Relaxed surfaces of Al3Ga2Cu5O10 (R-3m)

Miller indices refer to the conventional cell with roughly a = 2.9 Å, c = 85.2 Å. A slab's termination, or an adsorbate's site, needn't be the most stable one. Unless it was free, the lattice is the bulk crystal's, which may come from another functional.

A (1 0 -1 10) slab (15 Al, 25 Cu, 10 Ga and 50 O atoms), relaxed in r2SCAN:
100
Lattice="2.8929 0 0 0 29.6047 0 0 0 24.8381" pbc="T T F"
O 0 3.925 6.976
O 0 21.661 6.974
O 0 9.995 7.221
O 0 15.859 7.232
O 0 27.733 7.214
Cu 0 2.19 7.64
Ga 1.446 4.969 7.556
Cu 0 8.18 7.604
Cu 0 19.927 7.641
Ga 1.446 22.706 7.551
Cu 0 25.918 7.595
Cu 0 14.074 7.729
Al 1.446 10.945 7.795
Al 1.446 16.813 7.796
Al 1.446 28.683 7.786
O 0 6.333 7.923
O 0 24.071 7.914
O 0 0.383 8.131
O 0 12.248 8.144
O 0 18.12 8.134
O 1.446 4.686 9.478
O 1.446 22.43 9.473
O 1.446 10.704 9.616
O 1.446 16.583 9.616
O 1.446 28.45 9.607
Ga 0 5.924 9.934
Ga 0 23.669 9.926
Cu 1.446 2.92 10.028
Cu 1.446 20.663 10.023
Cu 1.446 26.652 10.048
Al 0 0.015 10.05
Cu 1.446 8.906 10.055
Al 0 11.871 10.061
Cu 1.446 14.79 10.098
Al 0 17.755 10.052
O 1.446 7.118 10.477
O 1.446 24.864 10.468
O 1.446 1.148 10.556
O 1.446 13.003 10.568
O 1.446 18.891 10.551
O 0 5.421 11.89
O 0 11.417 11.92
O 0 17.305 11.909
O 0 23.169 11.882
O 0 29.166 11.91
Al 1.446 0.707 12.419
Cu 0 3.641 12.41
Ga 1.446 6.635 12.423
Cu 0 9.629 12.437
Al 1.446 12.563 12.426
Cu 0 15.509 12.419
Al 1.446 18.455 12.412
Cu 0 21.389 12.402
Ga 1.446 24.383 12.415
Cu 0 27.377 12.428
O 0 1.852 12.928
O 0 13.713 12.93
O 0 19.601 12.918
O 0 25.597 12.948
O 0 7.849 12.956
O 1.446 0.266 14.282
O 1.446 12.127 14.287
O 1.446 18.016 14.27
O 1.446 6.155 14.37
O 1.446 23.901 14.361
Cu 1.446 16.228 14.74
Al 0 1.398 14.788
Cu 1.446 4.366 14.79
Cu 1.446 10.355 14.815
Al 0 13.263 14.786
Al 0 19.147 14.777
Cu 1.446 22.112 14.783
Cu 1.446 28.098 14.81
Ga 0 7.35 14.912
Ga 0 25.094 14.904
O 1.446 2.568 15.231
O 1.446 14.435 15.222
O 1.446 20.314 15.222
O 1.446 8.588 15.365
O 1.446 26.332 15.36
O 0 1.03 16.707
O 0 12.898 16.704
O 0 18.771 16.694
O 0 6.947 16.924
O 0 24.685 16.915
Al 1.446 14.205 17.042
Al 1.446 20.073 17.043
Al 1.446 2.335 17.052
Cu 0 16.944 17.109
Cu 0 5.1 17.243
Cu 0 11.091 17.198
Cu 0 22.838 17.234
Cu 0 28.828 17.198
Ga 1.446 8.312 17.287
Ga 1.446 26.05 17.282
O 0 3.286 17.624
O 0 15.16 17.606
O 0 21.023 17.617
O 0 9.358 17.864
O 0 27.094 17.862
